Relaxed structures: Pnnm InS(010) on Pa-3 MgTe2(110)

8 cells of InS(010) on 2 of MgTe2(110), with [10-3] along [1-11]; the film is strained by +2.8% and −3.8% in the plane and +0.2% along its normal. The learned potential PET-MAD placed the film on the substrate, for up to three pairs of terminations. DFT then relaxed up to 6 Å on each side of the interface, with the rest of the substrate held and the rest of the film rigid, and the same atoms of each slab alone.

The interface (80 In, 36 Mg, 80 S and 72 Te atoms), relaxed in r2SCAN+rVV10:
268
Lattice="7.0431 9.9604 0 -7.0431 9.9604 0 0 0 64" pbc="T T F"
Te -2.363 4.923 7.498
Te -2.363 14.883 7.498
Te -2.677 8.888 8.572
Te 4.366 8.888 8.572
Te -4.448 11.047 8.652
Te 2.595 11.047 8.652
Mg -0.02 5.008 9.044
Mg -0.02 14.968 9.044
Mg -0.104 10.073 9.131
Mg 6.939 10.073 9.131
Te 2.855 5.048 9.601
Te 2.855 15.009 9.601
Te -0.874 2.602 10.134
Te -0.874 12.563 10.134
Mg -3.469 7.519 11.072
Mg 3.574 7.52 11.072
Mg -3.665 12.437 11.123
Mg 3.378 12.437 11.123
Te -0.809 6.386 11.332
Te 0.875 8.564 11.253
Te -0.809 16.347 11.332
Te 0.875 18.525 11.253
Te 0.774 2.488 12.385
Te 0.774 12.449 12.385
Te -2.746 9.976 12.53
Te 4.297 9.976 12.53
Mg 0 0 13.68
Te -2.724 3.852 13.68
Mg 0 4.98 13.68
Te -4.319 6.108 13.68
Te 2.724 6.108 13.68
Mg 0 9.96 13.68
Te -2.724 13.813 13.68
Mg 0 14.941 13.68
Te -4.319 9.96 14.808
Te 2.724 9.96 14.808
Te -0.797 7.47 15.042
Te -0.797 17.431 15.042
Te -0.797 1.362 16.17
Te 0.797 3.618 16.17
Mg -3.521 7.47 16.17
Mg 3.521 7.47 16.17
Te -0.798 11.323 16.17
Mg -3.522 12.45 16.17
Mg 3.521 12.45 16.17
Te 0.798 13.578 16.17
Te 0.797 7.47 17.298
Te 0.797 17.431 17.298
Te -2.724 4.98 17.532
Te -2.724 14.941 17.532
Mg 0 0 18.66
Mg 0 4.98 18.66
Te -2.724 8.832 18.66
Te 4.319 8.832 18.66
Mg 0 9.96 18.66
Te -4.319 11.088 18.66
Te 2.724 11.088 18.66
Mg 0 14.941 18.66
Te 2.724 4.98 19.788
Te 2.724 14.941 19.788
Te -0.797 2.49 20.022
Te -0.798 12.45 20.022
Te -0.797 6.342 21.15
Mg -3.521 7.47 21.15
Mg 3.521 7.47 21.15
Te 0.797 8.598 21.15
Mg -3.522 12.45 21.15
Mg 3.521 12.45 21.15
Te -0.797 16.303 21.15
Te 0.797 18.559 21.15
Te 0.797 2.49 22.278
Te 0.798 12.45 22.278
Te -2.724 9.96 22.512
Te 4.319 9.96 22.512
Mg 0 0 23.64
Te -2.724 3.852 23.64
Mg 0 4.98 23.64
Te -4.319 6.108 23.64
Te 2.724 6.108 23.64
Mg 0 9.96 23.64
Te -2.724 13.813 23.64
Mg 0 14.941 23.64
Te -4.344 9.967 24.768
Te 2.745 9.996 24.816
Te -0.899 17.455 25.018
Te -0.863 7.451 25.064
Te -0.818 1.427 26.118
Te 0.778 3.664 26.125
Mg -3.717 7.431 26.106
Te -0.906 11.339 26.107
Mg -3.543 12.529 26.072
Mg 3.429 12.518 26.087
Mg 3.459 7.487 26.156
Te 0.678 13.616 26.252
Te 0.741 7.277 27.319
Te 0.666 17.525 27.289
Te -2.726 14.996 27.502
Te -2.969 5.004 27.578
Te 2.394 10.944 28.205
Mg -0.231 9.682 28.38
Mg 0.122 0.386 28.669
Mg -0.195 4.805 28.657
Te -3.117 8.599 28.66
Te 4.48 9.184 28.68
Te -4.053 11.176 28.657
Mg -0.243 15.089 28.896
Te 2.613 4.587 29.62
Te 2.439 15.074 29.86
S -0.146 2.612 29.993
S -1.321 5.896 30.578
S -0.648 13.139 30.551
S -0.885 9.82 30.719
S -0.892 16.55 30.93
S 2.251 8.232 31.033
S -6.428 9.541 31.018
In -4.682 7.766 31.141
S 3.371 12.086 31.234
In -5.052 11.66 31.367
In 3.721 6.296 31.52
In 0.85 11.416 31.507
In 4.316 9.79 31.567
In -1.682 3.666 31.689
In -0.141 7.716 31.714
In -0.075 14.672 32.412
In -3.665 11.944 34.013
In -4.223 8.16 34.057
In 5.4 9.416 34.136
In -0.784 3.236 34.224
In 1.056 10.768 34.194
In 2.02 14.423 34.199
In -2.86 15.818 34.18
In 0.172 7.008 34.262
S -1.618 13.524 34.387
S 0.402 0.982 34.517
S 1.316 4.725 34.518
S -3.026 5.945 34.499
S -2.307 9.8 34.482
S -0.539 17.137 34.528
S 2.246 8.512 34.578
S 3.165 12.21 34.575
S -1.352 3.504 36.611
S 3.931 5.994 36.611
S -0.471 7.239 36.611
S -4.873 8.484 36.611
S 4.811 9.729 36.611
S 0.409 10.974 36.611
S -3.993 12.219 36.611
S 1.289 14.71 36.611
In 1.899 4.51 36.983
In -2.503 5.755 36.983
In 2.779 8.245 36.983
In -1.623 9.491 36.983
In -6.024 10.736 36.983
In 3.66 11.981 36.983
In -0.742 13.226 36.983
In 0.138 16.961 36.983
In -0.02 1.178 39.534
In 0.86 4.913 39.534
In -3.542 6.158 39.534
In 1.74 8.648 39.534
In -2.661 9.893 39.534
In 2.621 12.383 39.534
In -1.781 13.629 39.534
In -0.901 17.364 39.534
S -1.17 3.428 39.9
S 4.112 5.918 39.9
S -0.29 7.163 39.9
S -4.691 8.408 39.9
S 4.993 9.653 39.9
S 0.591 10.898 39.9
S -3.811 12.143 39.9
S 1.471 14.633 39.9
S 0.59 0.939 41.975
S 1.471 4.674 41.975
S -2.931 5.919 41.975
S 2.351 8.409 41.975
S -2.051 9.654 41.975
S 3.232 12.144 41.975
S -1.17 13.389 41.975
S -0.29 17.124 41.975
In -1.78 3.669 42.341
In 3.502 6.159 42.341
In -0.9 7.404 42.341
In -5.302 8.649 42.341
In 4.383 9.894 42.341
In -0.019 11.139 42.341
In -4.421 12.384 42.341
In 0.861 14.875 42.341
In -0.744 3.266 44.894
In 0.137 7.001 44.894
In -4.265 8.246 44.894
In 5.419 9.491 44.894
In 1.017 10.736 44.894
In -3.385 11.981 44.894
In 1.897 14.471 44.894
In -2.504 15.716 44.894
S 0.407 1.015 45.265
S 1.288 4.75 45.265
S -3.114 5.995 45.265
S 2.168 8.485 45.265
S -2.234 9.73 45.265
S 3.049 12.22 45.265
S -1.353 13.465 45.265
S -0.473 17.201 45.265
S -1.352 3.504 47.337
S 3.931 5.994 47.337
S -0.471 7.239 47.337
S -4.873 8.484 47.337
S 4.811 9.729 47.337
S 0.409 10.974 47.337
S -3.993 12.219 47.337
S 1.289 14.71 47.337
In 1.899 4.51 47.708
In -2.503 5.755 47.708
In 2.779 8.245 47.708
In -1.623 9.491 47.708
In -6.024 10.736 47.708
In 3.66 11.981 47.708
In -0.742 13.226 47.708
In 0.138 16.961 47.708
In -0.02 1.178 50.26
In 0.86 4.913 50.26
In -3.542 6.158 50.26
In 1.74 8.648 50.26
In -2.661 9.893 50.26
In 2.621 12.383 50.26
In -1.781 13.629 50.26
In -0.901 17.364 50.26
S -1.17 3.428 50.625
S 4.112 5.918 50.625
S -0.29 7.163 50.625
S -4.691 8.408 50.625
S 4.993 9.653 50.625
S 0.591 10.898 50.625
S -3.811 12.143 50.625
S 1.471 14.633 50.625
S 0.595 0.944 52.721
S 1.475 4.679 52.721
S -2.927 5.924 52.721
S 2.355 8.414 52.721
S -2.046 9.659 52.721
S 3.236 12.149 52.721
S -1.166 13.395 52.721
S -0.286 17.13 52.721
In -1.781 3.674 53.06
In 3.501 6.164 53.06
In -0.901 7.409 53.06
In -5.302 8.654 53.06
In 4.382 9.899 53.06
In -0.02 11.144 53.06
In -4.422 12.389 53.06
In 0.86 14.879 53.06
In -0.408 3.4 55.444
In 0.472 7.135 55.444
In -3.93 8.38 55.444
In 5.755 9.625 55.444
In 1.353 10.87 55.444
In -3.049 12.115 55.444
In 2.233 14.605 55.444
In -2.169 15.85 55.444
S 0.214 1.281 56.456
S 1.095 5.016 56.456
S -3.307 6.261 56.456
S 1.975 8.752 56.456
S -2.427 9.997 56.456
S 2.856 12.487 56.456
S -1.546 13.732 56.456
S -0.666 17.467 56.456

The strained slab of Pnnm InS(010) alone (80 In and 80 S atoms), relaxed in r2SCAN+rVV10:
160
Lattice="7.0431 9.9604 0 -7.0431 9.9604 0 0 0 40.32" pbc="T T F"
S 0.506 0.729 7.31
S 1.388 4.463 7.309
S -3.014 5.709 7.309
S 2.268 8.199 7.31
S -2.135 9.444 7.31
S 3.148 11.934 7.31
S -1.253 13.179 7.31
S -0.373 16.914 7.31
In -2.442 3.604 8.36
In 2.841 6.093 8.36
In -1.561 7.338 8.36
In -5.963 8.584 8.361
In 3.721 9.829 8.361
In -0.681 11.074 8.36
In -5.083 12.318 8.36
In 0.2 14.809 8.36
In -1.032 3.314 10.714
In -0.151 7.05 10.714
In -4.553 8.294 10.715
In 5.131 9.539 10.714
In 0.729 10.784 10.714
In -3.673 12.029 10.714
In 1.609 14.52 10.714
In -2.793 15.765 10.714
S 0.12 1.063 11.071
S 1 4.799 11.071
S -3.401 6.043 11.071
S 1.881 8.533 11.071
S -2.521 9.778 11.071
S 2.761 12.268 11.071
S -1.641 13.514 11.071
S -0.76 17.249 11.071
S -1.637 3.555 13.154
S 3.645 6.045 13.154
S -0.757 7.29 13.154
S -5.159 8.536 13.154
S 4.526 9.781 13.154
S 0.124 11.026 13.154
S -4.278 12.271 13.154
S 1.004 14.761 13.154
In 1.614 4.562 13.526
In -2.788 5.807 13.526
In 2.494 8.297 13.526
In -1.908 9.542 13.526
In -6.31 10.787 13.526
In 3.374 12.032 13.526
In -1.027 13.277 13.526
In -0.147 17.012 13.526
In -0.306 1.229 16.077
In 0.575 4.965 16.077
In -3.827 6.21 16.077
In 1.455 8.7 16.077
In -2.947 9.945 16.077
In 2.336 12.435 16.077
In -2.066 13.68 16.077
In -1.186 17.415 16.077
S -1.455 3.479 16.443
S 3.827 5.969 16.443
S -0.575 7.214 16.443
S -4.977 8.459 16.443
S 4.707 9.704 16.443
S 0.306 10.949 16.443
S -4.096 12.194 16.443
S 1.186 14.684 16.443
S 0.305 0.99 18.518
S 1.185 4.725 18.518
S -3.216 5.97 18.518
S 2.066 8.46 18.518
S -2.336 9.705 18.518
S 2.946 12.195 18.518
S -1.456 13.44 18.518
S -0.575 17.176 18.518
In -2.065 3.72 18.884
In 3.217 6.21 18.884
In -1.185 7.456 18.884
In -5.587 8.701 18.884
In 4.097 9.946 18.884
In -0.305 11.191 18.884
In -4.706 12.436 18.884
In 0.576 14.926 18.884
In -1.029 3.317 21.437
In -0.149 7.052 21.437
In -4.551 8.297 21.437
In 5.134 9.542 21.437
In 0.732 10.787 21.437
In -3.67 12.032 21.437
In 1.612 14.523 21.437
In -2.79 15.768 21.437
S 0.122 1.066 21.808
S 1.003 4.801 21.808
S -3.399 6.046 21.808
S 1.883 8.536 21.808
S -2.519 9.781 21.808
S 2.763 12.271 21.808
S -1.639 13.517 21.808
S -0.758 17.252 21.808
S -1.637 3.555 23.88
S 3.645 6.045 23.88
S -0.757 7.29 23.88
S -5.159 8.536 23.88
S 4.526 9.781 23.88
S 0.124 11.026 23.88
S -4.278 12.271 23.88
S 1.004 14.761 23.88
In 1.614 4.562 24.251
In -2.788 5.807 24.251
In 2.494 8.297 24.251
In -1.908 9.542 24.251
In -6.31 10.787 24.251
In 3.374 12.032 24.251
In -1.027 13.277 24.251
In -0.147 17.012 24.251
In -0.306 1.229 26.803
In 0.575 4.965 26.803
In -3.827 6.21 26.803
In 1.455 8.7 26.803
In -2.947 9.945 26.803
In 2.336 12.435 26.803
In -2.066 13.68 26.803
In -1.186 17.415 26.803
S -1.455 3.479 27.168
S 3.827 5.969 27.168
S -0.575 7.214 27.168
S -4.977 8.459 27.168
S 4.707 9.704 27.168
S 0.306 10.949 27.168
S -4.096 12.194 27.168
S 1.186 14.684 27.168
S 0.309 0.995 29.264
S 1.19 4.73 29.264
S -3.212 5.976 29.264
S 2.07 8.466 29.264
S -2.332 9.711 29.264
S 2.95 12.201 29.264
S -1.451 13.446 29.264
S -0.571 17.181 29.264
In -2.066 3.725 29.603
In 3.216 6.215 29.603
In -1.186 7.46 29.603
In -5.588 8.705 29.603
In 4.096 9.95 29.603
In -0.305 11.195 29.603
In -4.707 12.44 29.603
In 0.575 14.93 29.603
In -0.693 3.451 31.987
In 0.187 7.186 31.987
In -4.215 8.431 31.987
In 5.469 9.676 31.987
In 1.067 10.921 31.987
In -3.335 12.166 31.987
In 1.948 14.656 31.987
In -2.454 15.901 31.987
S -0.071 1.332 32.999
S 0.809 5.068 32.999
S -3.592 6.313 32.999
S 1.69 8.803 32.999
S -2.712 10.048 32.999
S 2.57 12.538 32.999
S -1.832 13.783 32.999
S -0.951 17.518 32.999
